Relaxed structures from a DFT study of these cases:
- (1-ethyl-1,4-cyclohexadiene)(ethylbenzene)ruthenium adsorbed on a full inhibitor layer of trimethoxy(propyl)silane (bound by Si(nPr)(OMe)3 → SiC5H13O2* + CH3O*; 1.7 per nm²) on bare TiN(100)
- the reaction [CH3O]* + Ru(PhEt)(Et-chd) → [CH3O]Ru(PhEt)* + Et-chd (Ru(PhEt)(Et-chd) = (1-ethyl-1,4-cyclohexadiene)(ethylbenzene)ruthenium) at a full inhibitor layer of trimethoxy(propyl)silane (bound by Si(nPr)(OMe)3 → SiC5H13O2* + CH3O*; 1.7 per nm²) on bare TiN(100)
- the reaction Ru(PhEt)(Et-chd) → Ru(PhEt)* + Et-chd* (Ru(PhEt)(Et-chd) = (1-ethyl-1,4-cyclohexadiene)(ethylbenzene)ruthenium) at a full inhibitor layer of trimethoxy(propyl)silane (bound by Si(nPr)(OMe)3 → SiC5H13O2* + CH3O*; 1.7 per nm²) on bare TiN(100)
- (1-ethyl-1,4-cyclohexadiene)(ethylbenzene)ruthenium adsorbed on a full inhibitor layer of trimethoxy(propyl)silane (bound by Si(nPr)(OMe)3 → SiC5H13O2* + CH3O*; 1.7 per nm²), less one molecule per cell, on bare TiN(100)
- the reaction Ru(PhEt)(Et-chd) → Ru(PhEt)* + Et-chd* (Ru(PhEt)(Et-chd) = (1-ethyl-1,4-cyclohexadiene)(ethylbenzene)ruthenium) at a full inhibitor layer of trimethoxy(propyl)silane (bound by Si(nPr)(OMe)3 → SiC5H13O2* + CH3O*; 1.7 per nm²), less one molecule per cell, on bare TiN(100)
- the reaction [CH3O]* + Ru(PhEt)(Et-chd) → [CH3O]Ru(PhEt)* + Et-chd (Ru(PhEt)(Et-chd) = (1-ethyl-1,4-cyclohexadiene)(ethylbenzene)ruthenium) at a full inhibitor layer of trimethoxy(propyl)silane (bound by Si(nPr)(OMe)3 → SiC5H13O2* + CH3O*; 1.7 per nm²), less one molecule per cell, on bare TiN(100)

They can include metastable forms and reference structures, such as a clean host or a free molecule. Learned potentials proposed many of the starting structures, and made any amorphous part.

A slab (C28H54N80O6RuSi2Ti80), relaxed in r2SCAN+rVV10 with the first 80 atoms held:
251
Lattice="13.3585 0 0 0 13.3585 0 0 0 30" pbc="T T F"
N 0 0 6
N 6.679 0 6
Ti 4.676 0.668 6
Ti 11.355 0.668 6
N 2.672 1.336 6
N 9.351 1.336 6
Ti 0.668 2.004 6
Ti 7.347 2.004 6
N 5.343 2.672 6
N 12.023 2.672 6
Ti 3.34 3.34 6
Ti 10.019 3.34 6
N 1.336 4.008 6
N 8.015 4.008 6
Ti 6.011 4.676 6
Ti 12.691 4.676 6
N 4.008 5.343 6
N 10.687 5.343 6
Ti 2.004 6.011 6
Ti 8.683 6.011 6
N 0 6.679 6
N 6.679 6.679 6
Ti 4.676 7.347 6
Ti 11.355 7.347 6
N 2.672 8.015 6
N 9.351 8.015 6
Ti 0.668 8.683 6
Ti 7.347 8.683 6
N 5.343 9.351 6
N 12.023 9.351 6
Ti 3.34 10.019 6
Ti 10.019 10.019 6
N 1.336 10.687 6
N 8.015 10.687 6
Ti 6.011 11.355 6
Ti 12.691 11.355 6
N 4.008 12.023 6
N 10.687 12.023 6
Ti 2.004 12.691 6
Ti 8.683 12.691 6
Ti 0 0 8.112
Ti 6.679 0 8.112
N 4.676 0.668 8.112
N 11.355 0.668 8.112
Ti 2.672 1.336 8.112
Ti 9.351 1.336 8.112
N 0.668 2.004 8.112
N 7.347 2.004 8.112
Ti 5.343 2.672 8.112
Ti 12.023 2.672 8.112
N 3.34 3.34 8.112
N 10.019 3.34 8.112
Ti 1.336 4.008 8.112
Ti 8.015 4.008 8.112
N 6.011 4.676 8.112
N 12.691 4.676 8.112
Ti 4.008 5.343 8.112
Ti 10.687 5.343 8.112
N 2.004 6.011 8.112
N 8.683 6.011 8.112
Ti 0 6.679 8.112
Ti 6.679 6.679 8.112
N 4.676 7.347 8.112
N 11.355 7.347 8.112
Ti 2.672 8.015 8.112
Ti 9.351 8.015 8.112
N 0.668 8.683 8.112
N 7.347 8.683 8.112
Ti 5.343 9.351 8.112
Ti 12.023 9.351 8.112
N 3.34 10.019 8.112
N 10.019 10.019 8.112
Ti 1.336 10.687 8.112
Ti 8.015 10.687 8.112
N 6.011 11.355 8.112
N 12.691 11.355 8.112
Ti 4.008 12.023 8.112
Ti 10.687 12.023 8.112
N 2.004 12.691 8.112
N 8.683 12.691 8.112
N 6.684 0.001 10.238
Ti 11.357 0.64 10.207
Ti 4.686 0.681 10.225
N 9.35 1.337 10.235
Ti 0.67 2.005 10.246
Ti 7.336 1.998 10.194
N 5.343 2.674 10.244
Ti 10.017 3.343 10.217
Ti 3.349 3.35 10.225
N 8.005 4.004 10.24
Ti 5.982 4.672 10.223
Ti 12.701 4.697 10.223
N 10.693 5.355 10.243
Ti 2.02 6.014 10.21
Ti 8.687 6.015 10.233
N 0.005 6.679 10.237
N 6.678 6.678 10.233
Ti 4.675 7.326 10.204
Ti 11.363 7.357 10.154
N 2.671 8.017 10.228
N 9.359 8.02 10.249
Ti 0.642 8.671 10.241
Ti 7.346 8.683 10.225
N 5.347 9.345 10.224
N 12.02 9.345 10.246
Ti 3.351 10.008 10.212
Ti 10.045 10.029 10.225
N 1.333 10.684 10.238
N 8.02 10.682 10.233
Ti 12.662 11.342 10.218
Ti 6.013 11.367 10.231
N 4.001 12.024 10.231
Ti 1.995 12.7 10.203
Ti 8.69 12.688 10.213
N 2.669 1.34 10.274
N 12.028 2.673 10.255
N 1.339 4.005 10.263
N 4.006 5.343 10.263
N 10.682 12.021 10.263
N -0.001 13.356 10.256
Ti 9.445 1.316 12.211
N 0.663 1.997 12.229
Ti 8.053 4.097 12.221
Ti 10.664 5.276 12.231
Ti 6.664 6.672 12.222
Ti 2.687 8.033 12.209
Ti 9.262 8.02 12.245
Ti 5.356 9.371 12.232
Ti 1.364 10.683 12.215
Ti 8.039 10.679 12.219
Ti 3.983 12.015 12.211
N 11.344 0.668 12.333
Ti 2.665 1.292 12.331
Ti 5.234 2.74 12.281
Ti 12.012 2.715 12.279
Ti 1.369 4.002 12.31
N 6.025 4.685 12.338
N 12.684 4.69 12.347
Ti 0.116 6.626 12.276
N 4.681 7.368 12.325
Ti 12.045 9.481 12.297
N 10.009 10.003 12.344
N 2.015 12.667 12.349
N 8.671 12.698 12.312
Ti 6.641 13.22 12.273
Ti 13.333 13.321 12.294
N 4.659 0.661 12.376
N 3.347 3.347 12.355
N 10.024 3.339 12.407
N 2.011 6.016 12.377
N 8.676 6.016 12.408
N 0.677 8.692 12.362
N 7.347 8.679 12.404
N 3.337 10.017 12.377
N 6.005 11.338 12.392
N 12.705 11.367 12.396
Ti 3.993 5.384 12.514
Ti 10.646 12.027 12.506
N 7.395 2.013 12.672
N 11.31 7.313 12.802
Ru 0.574 1.995 14.184
Si 7.055 1.814 14.319
O 4.084 5.487 14.419
Si 11.787 7.5 14.413
H 5.361 10.171 14.405
O 10.461 12.018 14.411
O 6.743 0.182 14.493
O 5.627 2.639 14.497
O 13.309 6.795 14.512
O 11.958 9.151 14.553
H 5.826 6.579 14.729
H 4.727 8.543 14.678
H 8.457 11.563 14.666
H 8.864 7.37 14.912
H 1.354 8.279 14.887
H 11.098 2.736 15.032
H 1.909 6.601 15.088
C 9.452 11.382 15.119
H 4.925 12.743 15.081
H 11.641 0.291 15.205
H 4.007 1.563 15.222
H 8.819 3.249 15.196
H 3.88 3.334 15.246
C 5.177 5.812 15.203
C 5.053 9.459 15.198
H 9.607 10.293 15.16
C 1.075 7.285 15.251
H 9.157 1.55 15.439
C 12.073 2.419 15.386
C 4.546 2.493 15.419
H 5.821 4.942 15.4
H 0.238 10.091 15.402
H 3.021 10.295 15.359
C 12.37 1.039 15.505
C 8.364 2.308 15.538
H 10.715 5.656 15.492
H 7.097 8.731 15.546
H 12.034 10.942 15.521
C 5.943 12.87 15.463
H 12.846 4.442 15.558
C 12.523 9.969 15.577
C 13.055 3.388 15.706
H 6.382 11.891 15.657
C 10.754 6.727 15.75
C 9.329 7.261 15.904
C 3.913 10.067 15.943
C 0.293 0.641 15.967
H 2.196 4.728 15.98
C 6.242 9.174 16.047
H 0.542 12.948 16.032
C 0.955 2.999 16.243
H 4.862 6.238 16.17
H 9.393 11.757 16.153
H 8.344 5.373 16.253
H 0.836 7.34 16.317
H 9.36 8.267 16.335
H 5.904 0.077 16.397
C 1.24 1.62 16.353
H 4.921 2.507 16.447
H 12.366 9.517 16.56
H 2.205 1.314 16.736
C 8.449 6.344 16.744
H 11.283 6.764 16.712
C 1.898 4.042 16.777
H 7.448 6.756 16.885
C 7.974 2.44 17.016
H 7.246 3.252 17.128
H 2.813 3.554 17.118
C 3.946 10.373 17.242
H 1.936 11.065 17.237
C 6.29 9.459 17.345
H 7.473 1.527 17.36
H 3.505 13.052 17.542
H 9.706 3.616 17.576
H 0.361 5.312 17.647
H 8.89 6.171 17.73
H 9.905 1.887 17.827
C 9.188 2.709 17.898
C 1.287 4.816 17.946
H 7.188 9.233 17.913
C 2.788 11.042 17.923
C 5.159 10.098 18.089
H 1.98 5.579 18.309
C 3.111 12.469 18.379
H 5.511 11.034 18.548
H 1.047 4.147 18.775
H 2.479 10.455 18.798
H 2.217 12.972 18.751
H 8.907 2.832 18.946
H 4.867 9.472 18.947
H 3.856 12.479 19.176

A slab (C12H32N80O6Si2Ti80), relaxed in r2SCAN+rVV10 with the first 80 atoms held:
212
Lattice="13.3585 0 0 0 13.3585 0 0 0 25" pbc="T T F"
N 0 0 6
N 6.679 0 6
Ti 4.676 0.668 6
Ti 11.355 0.668 6
N 2.672 1.336 6
N 9.351 1.336 6
Ti 0.668 2.004 6
Ti 7.347 2.004 6
N 5.343 2.672 6
N 12.023 2.672 6
Ti 3.34 3.34 6
Ti 10.019 3.34 6
N 1.336 4.008 6
N 8.015 4.008 6
Ti 6.011 4.676 6
Ti 12.691 4.676 6
N 4.008 5.343 6
N 10.687 5.343 6
Ti 2.004 6.011 6
Ti 8.683 6.011 6
N 0 6.679 6
N 6.679 6.679 6
Ti 4.676 7.347 6
Ti 11.355 7.347 6
N 2.672 8.015 6
N 9.351 8.015 6
Ti 0.668 8.683 6
Ti 7.347 8.683 6
N 5.343 9.351 6
N 12.023 9.351 6
Ti 3.34 10.019 6
Ti 10.019 10.019 6
N 1.336 10.687 6
N 8.015 10.687 6
Ti 6.011 11.355 6
Ti 12.691 11.355 6
N 4.008 12.023 6
N 10.687 12.023 6
Ti 2.004 12.691 6
Ti 8.683 12.691 6
Ti 0 0 8.112
Ti 6.679 0 8.112
N 4.676 0.668 8.112
N 11.355 0.668 8.112
Ti 2.672 1.336 8.112
Ti 9.351 1.336 8.112
N 0.668 2.004 8.112
N 7.347 2.004 8.112
Ti 5.343 2.672 8.112
Ti 12.023 2.672 8.112
N 3.34 3.34 8.112
N 10.019 3.34 8.112
Ti 1.336 4.008 8.112
Ti 8.015 4.008 8.112
N 6.011 4.676 8.112
N 12.691 4.676 8.112
Ti 4.008 5.343 8.112
Ti 10.687 5.343 8.112
N 2.004 6.011 8.112
N 8.683 6.011 8.112
Ti 0 6.679 8.112
Ti 6.679 6.679 8.112
N 4.676 7.347 8.112
N 11.355 7.347 8.112
Ti 2.672 8.015 8.112
Ti 9.351 8.015 8.112
N 0.668 8.683 8.112
N 7.347 8.683 8.112
Ti 5.343 9.351 8.112
Ti 12.023 9.351 8.112
N 3.34 10.019 8.112
N 10.019 10.019 8.112
Ti 1.336 10.687 8.112
Ti 8.015 10.687 8.112
N 6.011 11.355 8.112
N 12.691 11.355 8.112
Ti 4.008 12.023 8.112
Ti 10.687 12.023 8.112
N 2.004 12.691 8.112
N 8.683 12.691 8.112
N 6.686 0.003 10.241
Ti 11.347 0.638 10.203
Ti 4.686 0.679 10.237
N 2.669 1.34 10.238
N 9.346 1.337 10.239
Ti 0.664 2.003 10.202
Ti 7.334 1.998 10.19
N 5.345 2.671 10.243
N 12.027 2.669 10.236
Ti 10.021 3.337 10.229
Ti 3.36 3.358 10.223
N 1.338 4.006 10.234
N 8.005 4 10.243
Ti 5.982 4.668 10.223
Ti 12.693 4.703 10.217
N 10.69 5.352 10.241
Ti 2.013 6.01 10.217
Ti 8.687 6.008 10.234
N 0.004 6.681 10.238
N 6.677 6.677 10.234
Ti 4.67 7.319 10.2
Ti 11.361 7.355 10.167
N 2.671 8.017 10.234
N 9.36 8.02 10.246
Ti 0.643 8.673 10.242
Ti 7.352 8.682 10.214
N 5.346 9.346 10.236
N 12.02 9.348 10.249
Ti 3.345 10.012 10.206
Ti 10.048 10.036 10.226
N 1.332 10.683 10.238
N 8.019 10.684 10.236
Ti 12.666 11.349 10.227
Ti 6.012 11.377 10.231
N 4.004 12.023 10.232
Ti 2.001 12.687 10.207
Ti 8.693 12.691 10.217
N 0 13.357 10.235
N 4.003 5.344 10.264
N 10.684 12.023 10.265
Ti 2.646 1.307 12.218
Ti 9.45 1.321 12.223
Ti 12.047 2.687 12.218
Ti 1.349 3.981 12.22
Ti 8.047 4.093 12.225
Ti 10.665 5.259 12.229
Ti 6.659 6.672 12.221
Ti 2.689 8.035 12.217
Ti 9.254 8.019 12.238
Ti 5.36 9.367 12.224
Ti 1.368 10.688 12.22
Ti 8.037 10.682 12.221
Ti 3.984 12.015 12.218
Ti 13.34 13.347 12.226
Ti 5.217 2.736 12.284
N 6.019 4.682 12.341
Ti 0.116 6.622 12.277
N 4.68 7.369 12.334
Ti 12.048 9.487 12.297
N 10.009 10.008 12.349
N 8.675 12.699 12.324
Ti 6.639 13.225 12.279
N 4.661 0.662 12.371
N 11.366 0.684 12.354
N 0.667 1.997 12.379
N 3.316 3.328 12.376
N 10.026 3.334 12.406
N 12.695 4.662 12.363
N 2.006 6.017 12.371
N 8.676 6.012 12.408
N 0.679 8.691 12.37
N 7.343 8.681 12.398
N 3.342 10.016 12.389
N 6.004 11.336 12.406
N 12.708 11.368 12.381
N 2.002 12.689 12.389
Ti 3.984 5.386 12.512
Ti 10.656 12.036 12.523
N 7.383 2.022 12.694
N 11.308 7.31 12.754
Si 7.025 1.842 14.337
O 4.064 5.465 14.415
Si 11.733 7.482 14.381
O 10.542 12.055 14.412
O 6.755 0.199 14.514
O 5.567 2.627 14.515
O 13.218 6.722 14.496
O 11.94 9.127 14.533
H 8.801 7.626 14.825
H 8.539 11.748 14.805
H 5.545 6.844 14.851
H 5.975 5.139 15.127
H 3.888 1.631 15.204
H 8.704 3.381 15.179
C 5.146 5.864 15.181
H 1.69 6.185 15.248
H 1.406 7.933 15.162
H 9.618 10.383 15.186
C 9.542 11.48 15.182
H 4.9 12.895 15.152
H 3.918 3.405 15.415
H 10.461 5.733 15.435
C 0.944 6.968 15.391
H 0.275 9.911 15.432
H 9.136 1.725 15.513
C 4.51 2.492 15.466
H 12.154 10.909 15.493
H 6.277 11.816 15.468
C 5.951 12.857 15.455
C 8.295 2.433 15.558
C 12.548 9.897 15.569
C 10.61 6.793 15.692
C 9.253 7.49 15.82
H 4.864 5.976 16.239
H 9.397 8.497 16.221
H 9.597 11.831 16.225
H 8.066 5.734 16.255
H 0.589 6.969 16.425
H 4.915 2.356 16.472
H 12.311 9.469 16.548
H 6.059 13.284 16.454
C 8.268 6.718 16.687
H 11.12 6.78 16.665
H 7.315 7.243 16.775
C 7.844 2.623 17.011
H 7.051 3.378 17.047
H 7.404 1.695 17.395
H 9.446 3.972 17.558
H 8.668 6.566 17.693
H 9.776 2.281 17.93
C 8.995 3.044 17.917
H 8.661 3.206 18.944

A slab (C12H32N80O6Si2Ti80), relaxed in r2SCAN+rVV10 with the first 80 atoms held:
212
Lattice="13.3585 0 0 0 13.3585 0 0 0 25" pbc="T T F"
N 0 0 6
N 6.679 0 6
Ti 4.676 0.668 6
Ti 11.355 0.668 6
N 2.672 1.336 6
N 9.351 1.336 6
Ti 0.668 2.004 6
Ti 7.347 2.004 6
N 5.343 2.672 6
N 12.023 2.672 6
Ti 3.34 3.34 6
Ti 10.019 3.34 6
N 1.336 4.008 6
N 8.015 4.008 6
Ti 6.011 4.676 6
Ti 12.691 4.676 6
N 4.008 5.343 6
N 10.687 5.343 6
Ti 2.004 6.011 6
Ti 8.683 6.011 6
N 0 6.679 6
N 6.679 6.679 6
Ti 4.676 7.347 6
Ti 11.355 7.347 6
N 2.672 8.015 6
N 9.351 8.015 6
Ti 0.668 8.683 6
Ti 7.347 8.683 6
N 5.343 9.351 6
N 12.023 9.351 6
Ti 3.34 10.019 6
Ti 10.019 10.019 6
N 1.336 10.687 6
N 8.015 10.687 6
Ti 6.011 11.355 6
Ti 12.691 11.355 6
N 4.008 12.023 6
N 10.687 12.023 6
Ti 2.004 12.691 6
Ti 8.683 12.691 6
Ti 0 0 8.112
Ti 6.679 0 8.112
N 4.676 0.668 8.112
N 11.355 0.668 8.112
Ti 2.672 1.336 8.112
Ti 9.351 1.336 8.112
N 0.668 2.004 8.112
N 7.347 2.004 8.112
Ti 5.343 2.672 8.112
Ti 12.023 2.672 8.112
N 3.34 3.34 8.112
N 10.019 3.34 8.112
Ti 1.336 4.008 8.112
Ti 8.015 4.008 8.112
N 6.011 4.676 8.112
N 12.691 4.676 8.112
Ti 4.008 5.343 8.112
Ti 10.687 5.343 8.112
N 2.004 6.011 8.112
N 8.683 6.011 8.112
Ti 0 6.679 8.112
Ti 6.679 6.679 8.112
N 4.676 7.347 8.112
N 11.355 7.347 8.112
Ti 2.672 8.015 8.112
Ti 9.351 8.015 8.112
N 0.668 8.683 8.112
N 7.347 8.683 8.112
Ti 5.343 9.351 8.112
Ti 12.023 9.351 8.112
N 3.34 10.019 8.112
N 10.019 10.019 8.112
Ti 1.336 10.687 8.112
Ti 8.015 10.687 8.112
N 6.011 11.355 8.112
N 12.691 11.355 8.112
Ti 4.008 12.023 8.112
Ti 10.687 12.023 8.112
N 2.004 12.691 8.112
N 8.683 12.691 8.112
N 6.685 0.002 10.244
Ti 11.347 0.635 10.207
Ti 4.687 0.677 10.236
N 2.669 1.34 10.237
N 9.347 1.336 10.237
Ti 0.664 2.003 10.203
Ti 7.334 1.997 10.205
N 5.343 2.671 10.241
N 12.028 2.668 10.236
Ti 10.023 3.339 10.225
Ti 3.358 3.358 10.22
N 1.337 4.006 10.233
N 8.004 4.001 10.238
Ti 5.979 4.67 10.22
Ti 12.694 4.704 10.223
N 10.691 5.353 10.241
Ti 2.015 6.01 10.216
Ti 8.687 6.009 10.23
N 0.004 6.681 10.239
N 6.676 6.678 10.232
Ti 4.669 7.317 10.201
Ti 11.36 7.355 10.172
N 2.671 8.017 10.235
N 9.359 8.021 10.244
Ti 0.642 8.672 10.238
Ti 7.351 8.684 10.213
N 5.345 9.345 10.236
N 12.02 9.348 10.246
Ti 3.346 10.012 10.206
Ti 10.048 10.037 10.225
N 1.332 10.683 10.237
N 8.018 10.685 10.236
Ti 12.666 11.348 10.226
Ti 6.011 11.376 10.229
N 4.004 12.023 10.233
Ti 2.002 12.687 10.208
Ti 8.691 12.69 10.222
N 0 13.355 10.232
N 4.002 5.343 10.264
N 10.683 12.022 10.269
Ti 2.648 1.306 12.218
Ti 9.449 1.323 12.215
Ti 12.047 2.688 12.219
Ti 1.35 3.981 12.218
Ti 8.045 4.095 12.216
Ti 10.663 5.26 12.228
Ti 6.657 6.673 12.216
Ti 2.688 8.034 12.22
Ti 9.252 8.023 12.233
Ti 5.358 9.367 12.224
Ti 1.37 10.686 12.216
Ti 8.037 10.681 12.221
Ti 3.984 12.015 12.222
Ti 13.344 13.348 12.223
Ti 5.219 2.734 12.281
N 6.018 4.683 12.34
Ti 0.121 6.629 12.278
N 4.679 7.365 12.341
Ti 12.052 9.482 12.296
N 8.671 12.699 12.345
Ti 6.63 13.225 12.283
N 4.662 0.662 12.364
N 11.365 0.683 12.35
N 0.666 1.996 12.382
N 3.316 3.327 12.369
N 10.025 3.334 12.405
N 12.697 4.668 12.38
N 2.006 6.015 12.37
N 8.674 6.014 12.397
N 0.679 8.692 12.357
N 7.34 8.68 12.397
N 3.341 10.015 12.386
N 10.008 10.011 12.361
N 6.002 11.333 12.405
N 12.712 11.365 12.372
N 2.003 12.688 12.388
Ti 3.984 5.381 12.527
Ti 10.654 12.025 12.528
N 7.382 2.029 12.651
N 11.296 7.314 12.744
Si 7.062 1.846 14.306
O 4.055 5.416 14.418
Si 11.721 7.473 14.375
O 10.725 12.11 14.425
O 5.583 2.597 14.491
O 13.233 6.771 14.522
O 12.003 9.112 14.507
O 6.758 0.223 14.558
H 8.691 7.126 14.744
H 5.368 6.896 15.023
H 8.525 12.554 15.016
H 12.515 12.998 14.983
H 4.094 1.308 15.127
H 8.709 3.449 15.084
H 6.007 5.234 15.071
H 9.569 9.481 15.148
H 11.082 0.653 15.163
H 13.212 4.798 15.17
H 1.422 5.647 15.234
C 5.1 5.842 15.225
H 12.894 10.79 15.227
C 11.437 12.969 15.24
H 3.797 3.068 15.336
C 4.536 2.269 15.405
C 0.347 5.747 15.398
H 0.504 9.297 15.407
H 6.987 11.72 15.362
C 7.504 12.68 15.389
C 8.294 2.529 15.523
C 12.859 9.729 15.463
H 9.15 1.843 15.589
H 10.586 5.763 15.665
C 10.598 6.86 15.728
C 9.159 7.4 15.699
C 9.049 8.906 15.919
H 8.001 9.213 15.918
H 4.825 5.773 16.288
H 11.364 12.662 16.294
H 4.926 2.208 16.424
H 0.156 6.022 16.438
H 7.518 13.048 16.418
H 8.569 6.88 16.462
H 12.453 9.598 16.47
H 11.062 7.092 16.697
H 6.92 3.543 16.839
C 7.754 2.839 16.925
H 9.48 9.192 16.884
H 7.343 1.931 17.38
H 9.219 4.354 17.418
C 8.823 3.426 17.838
H 9.661 2.733 17.952
H 8.43 3.647 18.831

A slab (C28H54N80O6RuSi2Ti80), relaxed in r2SCAN+rVV10 with the first 80 atoms held:
251
Lattice="13.3585 0 0 0 13.3585 0 0 0 30" pbc="T T F"
N 0 0 6
N 6.679 0 6
Ti 4.676 0.668 6
Ti 11.355 0.668 6
N 2.672 1.336 6
N 9.351 1.336 6
Ti 0.668 2.004 6
Ti 7.347 2.004 6
N 5.343 2.672 6
N 12.023 2.672 6
Ti 3.34 3.34 6
Ti 10.019 3.34 6
N 1.336 4.008 6
N 8.015 4.008 6
Ti 6.011 4.676 6
Ti 12.691 4.676 6
N 4.008 5.343 6
N 10.687 5.343 6
Ti 2.004 6.011 6
Ti 8.683 6.011 6
N 0 6.679 6
N 6.679 6.679 6
Ti 4.676 7.347 6
Ti 11.355 7.347 6
N 2.672 8.015 6
N 9.351 8.015 6
Ti 0.668 8.683 6
Ti 7.347 8.683 6
N 5.343 9.351 6
N 12.023 9.351 6
Ti 3.34 10.019 6
Ti 10.019 10.019 6
N 1.336 10.687 6
N 8.015 10.687 6
Ti 6.011 11.355 6
Ti 12.691 11.355 6
N 4.008 12.023 6
N 10.687 12.023 6
Ti 2.004 12.691 6
Ti 8.683 12.691 6
Ti 0 0 8.112
Ti 6.679 0 8.112
N 4.676 0.668 8.112
N 11.355 0.668 8.112
Ti 2.672 1.336 8.112
Ti 9.351 1.336 8.112
N 0.668 2.004 8.112
N 7.347 2.004 8.112
Ti 5.343 2.672 8.112
Ti 12.023 2.672 8.112
N 3.34 3.34 8.112
N 10.019 3.34 8.112
Ti 1.336 4.008 8.112
Ti 8.015 4.008 8.112
N 6.011 4.676 8.112
N 12.691 4.676 8.112
Ti 4.008 5.343 8.112
Ti 10.687 5.343 8.112
N 2.004 6.011 8.112
N 8.683 6.011 8.112
Ti 0 6.679 8.112
Ti 6.679 6.679 8.112
N 4.676 7.347 8.112
N 11.355 7.347 8.112
Ti 2.672 8.015 8.112
Ti 9.351 8.015 8.112
N 0.668 8.683 8.112
N 7.347 8.683 8.112
Ti 5.343 9.351 8.112
Ti 12.023 9.351 8.112
N 3.34 10.019 8.112
N 10.019 10.019 8.112
Ti 1.336 10.687 8.112
Ti 8.015 10.687 8.112
N 6.011 11.355 8.112
N 12.691 11.355 8.112
Ti 4.008 12.023 8.112
Ti 10.687 12.023 8.112
N 2.004 12.691 8.112
N 8.683 12.691 8.112
Ti 7.335 1.996 10.13
N 0 -0.001 10.231
N 6.687 0.009 10.244
Ti 11.343 0.638 10.21
Ti 4.693 0.682 10.23
N 2.673 1.338 10.234
N 9.341 1.339 10.246
Ti 0.67 2.009 10.203
N 12.028 2.667 10.235
Ti 10.017 3.334 10.226
Ti 3.361 3.352 10.232
N 1.344 4.006 10.246
N 8.004 3.993 10.248
Ti 5.989 4.661 10.229
Ti 12.702 4.697 10.218
N 10.689 5.348 10.232
Ti 2.01 6.008 10.238
Ti 8.679 6.006 10.23
N 6.673 6.674 10.226
Ti 4.669 7.323 10.203
Ti 11.357 7.357 10.224
N 2.669 8.012 10.23
N 9.355 8.021 10.234
Ti 7.35 8.679 10.213
N 5.344 9.349 10.231
Ti 3.336 10.009 10.202
Ti 10.046 10.041 10.224
N 1.332 10.683 10.241
N 8.018 10.688 10.233
Ti 12.673 11.347 10.23
Ti 6.014 11.381 10.225
N 4.005 12.023 10.232
Ti 2.001 12.685 10.21
Ti 8.688 12.7 10.223
N 5.351 2.669 10.254
N 4.005 5.341 10.267
N 0.004 6.68 10.253
Ti 0.646 8.675 10.25
N 12.021 9.352 10.253
N 10.683 12.025 10.268
Ti 2.654 1.308 12.217
Ti 9.435 1.334 12.237
Ti 12.051 2.682 12.214
Ti 8.039 4.075 12.239
Ti 10.653 5.253 12.21
Ti 6.652 6.663 12.219
Ti 2.685 8.029 12.225
Ti 9.233 8.031 12.222
Ti 5.358 9.37 12.216
Ti 1.38 10.688 12.244
Ti 8.033 10.69 12.216
Ti 3.988 12.016 12.216
Ti 13.345 13.348 12.219
N 4.668 0.659 12.347
N 11.364 0.688 12.347
Ti 5.226 2.724 12.313
Ti 1.367 3.975 12.255
N 6.021 4.669 12.343
Ti 0.118 6.618 12.297
N 4.677 7.373 12.318
Ti 12.049 9.496 12.3
N 3.345 10.019 12.345
N 8.667 12.704 12.345
Ti 6.633 13.224 12.294
N 0.668 1.994 12.378
N 3.332 3.321 12.383
N 10.036 3.336 12.394
N 12.694 4.664 12.351
Ti 3.993 5.374 12.427
N 2.011 6.014 12.414
N 8.672 6.007 12.4
N 0.672 8.683 12.366
N 7.328 8.686 12.383
N 10.001 10.016 12.358
N 6.001 11.338 12.395
N 12.712 11.372 12.373
N 2.005 12.689 12.369
Ti 10.649 12.036 12.507
N 11.304 7.337 12.628
N 7.448 2.057 12.861
Si 11.567 7.46 14.301
H 3.187 8.536 14.412
O 10.651 12.162 14.414
O 6.659 0.113 14.51
Si 6.978 1.758 14.455
O 5.468 2.488 14.516
O 4.21 5.551 14.488
H 5.855 6.822 14.46
H 8.42 7.617 14.545
O 11.909 9.062 14.549
O 12.983 6.619 14.593
H 0.957 9.805 14.705
H 1.931 0.474 14.761
H 9.85 0.67 14.819
H 4.151 0.952 14.928
H 12.185 4.704 14.891
H 6.181 5.127 14.963
C 5.454 5.947 15.015
H 0.19 11.999 15.03
H 9.629 3.213 15.098
H 8.18 12.193 15.122
H 11.574 0.5 15.16
C 10.618 13.309 15.178
C 4.418 1.939 15.314
H 3.561 2.623 15.268
H 0.56 4.897 15.254
C 12.933 5.382 15.315
H 9.951 5.912 15.325
C 1.873 10.03 15.251
H 6.505 11.58 15.258
C 2.839 8.901 15.396
H 9.257 8.9 15.396
C 7.149 12.452 15.384
H 8.342 4.318 15.534
C 10.24 6.954 15.501
C 8.988 7.84 15.459
H 0.506 1.023 15.639
C 1.359 0.342 15.682
H 11.67 10.756 15.658
H 2.35 8.016 15.834
C 11.896 9.707 15.832
C 2.01 11.226 15.839
C 0.905 12.251 15.823
C 8.884 3.425 15.875
C 7.913 2.246 15.992
Ru 2.873 5.027 15.968
H 5.349 6.267 16.055
C 4.053 9.258 16.182
H 3.723 12.456 16.197
H 10.375 13.082 16.229
H 4.793 8.475 16.319
H 12.866 9.584 16.317
H 8.458 1.377 16.374
H 4.741 1.85 16.357
H 12.71 5.58 16.364
H 7.1 12.788 16.423
H 1.986 0.658 16.518
H 10.674 6.971 16.511
H 11.119 9.271 16.464
H 7.166 8.226 16.582
C 3.24 11.568 16.633
H 7.759 6.566 16.714
C 8.068 7.612 16.652
C 4.232 10.455 16.734
H 7.154 2.478 16.753
H 0.348 12.158 16.767
H 10.296 4.533 17.118
C 9.58 3.713 17.2
H 5.13 10.649 17.316
H 1.047 6.639 17.445
H 2.758 2.671 17.528
H 10.125 2.829 17.543
H 4.976 3.936 17.468
H 0.648 4.12 17.55
C 2.806 3.754 17.587
C 4.054 4.5 17.607
C 1.641 4.552 17.607
C 1.901 5.974 17.587
H 8.576 7.864 17.587
H 2.944 11.9 17.641
H 8.855 3.976 17.974
C 4.13 5.743 18.387
C 3.02 6.513 18.383
H 2.487 8.559 18.373
H 5.03 6.005 18.935
C 2.838 7.813 19.101
H 4.901 8.464 19.12
H 2.009 7.701 19.813
C 4.069 8.343 19.817
H 3.867 9.315 20.271
H 4.391 7.662 20.608
